Relaxed surfaces of NbTe4 (P4/mcc)

Miller indices refer to the conventional cell with roughly a = 6.6 Å, c = 6.9 Å. A slab's termination, or an adsorbate's site, needn't be the most stable one. Unless it was free, the lattice is the bulk crystal's, which may come from another functional.

A (100) slab with H added as an adsorbate (1 H, 4 Nb and 16 Te atoms), relaxed in r2SCAN with the first 10 atoms held:
21
Lattice="6.5943 0 0 0 6.9471 0 0 0 25.6423" pbc="T T F"
Te 0.635 0 6.207
Te 5.959 3.474 6.207
Te 4.525 0 7.281
Te 2.07 3.474 7.281
Nb 0 1.737 8.391
Nb 0 5.21 8.391
Te 2.168 0 9.253
Te 4.426 3.474 9.253
Te 5.604 0 10.516
Te 0.991 3.474 10.516
Te 0.932 0 12.698
Te 5.657 3.474 12.723
Te 4.461 0 13.923
Te 2.172 3.474 13.946
Nb 0.025 1.751 14.864
Nb 0.025 5.197 14.864
Te 2.201 0 15.771
Te 4.514 3.474 15.908
Te 5.77 0 17.037
Te 0.656 3.474 17.062
H 0.493 0 18.091

A (100) slab with H added as an adsorbate (1 H, 4 Nb and 16 Te atoms), relaxed in r2SCAN with the first 10 atoms held:
21
Lattice="6.5943 0 0 0 6.9471 0 0 0 25.6423" pbc="T T F"
Te 0.635 0 6.207
Te 5.959 3.474 6.207
Te 4.525 0 7.281
Te 2.07 3.474 7.281
Nb 0 1.737 8.391
Nb 0 5.21 8.391
Te 2.168 0 9.253
Te 4.426 3.474 9.253
Te 5.604 0 10.516
Te 0.991 3.474 10.516
Te 0.988 0.023 12.638
Te 5.676 3.478 12.684
Te 2.324 3.777 13.877
Te 4.444 0.017 13.957
H 1.944 2.091 14.353
Nb 0.03 1.71 14.814
Nb 0.051 5.285 14.826
Te 2.108 0.02 15.982
Te 4.652 3.53 15.971
Te 6.001 0.038 17.033
Te 0.681 3.484 17.003

A (100) slab with N added as an adsorbate (1 N, 4 Nb and 16 Te atoms), relaxed in r2SCAN with the first 10 atoms held:
21
Lattice="6.5943 0 0 0 6.9471 0 0 0 25.6423" pbc="T T F"
Te 0.635 0 6.207
Te 5.959 3.474 6.207
Te 4.525 0 7.281
Te 2.07 3.474 7.281
Nb 0 1.737 8.391
Nb 0 5.21 8.391
Te 2.168 0 9.253
Te 4.426 3.474 9.253
Te 5.604 0 10.516
Te 0.991 3.474 10.516
Te 5.674 3.481 12.734
Te 0.956 6.915 12.662
Te 4.475 6.887 13.834
Te 2.058 3.48 14.076
Nb 6.587 1.674 14.842
Nb 0.014 5.28 14.933
Te 2.287 6.902 15.685
Te 4.449 3.627 15.924
N 0.615 1.879 16.814
Te 5.875 0.28 17.224
Te 0.413 3.84 17.484

A (100) slab with N added as an adsorbate (1 N, 4 Nb and 16 Te atoms), relaxed in r2SCAN with the first 10 atoms held:
21
Lattice="6.5943 0 0 0 6.9471 0 0 0 25.6423" pbc="T T F"
Te 0.635 0 6.207
Te 5.959 3.474 6.207
Te 4.525 0 7.281
Te 2.07 3.474 7.281
Nb 0 1.737 8.391
Nb 0 5.21 8.391
Te 2.168 0 9.253
Te 4.426 3.474 9.253
Te 5.604 0 10.516
Te 0.991 3.474 10.516
Te 1.024 6.94 12.625
Te 5.638 3.469 12.723
Te 2.191 3.493 13.762
Te 4.536 6.935 13.954
Nb 0.143 1.717 14.81
Nb 0.115 5.238 14.827
N 3.061 3.844 15.623
Te 2.231 6.945 15.869
Te 4.961 3.437 16.246
Te 1.407 3.467 16.819
Te 6.176 0.008 17.059

A (100) slab (4 Nb and 16 Te atoms), relaxed in r2SCAN with the first 10 atoms held:
20
Lattice="6.5943 0 0 0 6.9471 0 0 0 25.6423" pbc="T T F"
Te 0.635 0 6.207
Te 5.959 3.474 6.207
Te 4.525 0 7.281
Te 2.07 3.474 7.281
Nb 0 1.737 8.391
Nb 0 5.21 8.391
Te 2.168 0 9.253
Te 4.426 3.474 9.253
Te 5.604 0 10.516
Te 0.991 3.474 10.516
Te 0.984 0.005 12.632
Te 5.61 3.479 12.628
Te 4.425 0.007 13.885
Te 2.168 3.479 13.889
Nb 0.001 1.743 14.756
Nb 0 5.216 14.754
Te 2.07 0.005 15.863
Te 4.524 3.48 15.863
Te 5.959 0.006 16.936
Te 0.636 3.481 16.938
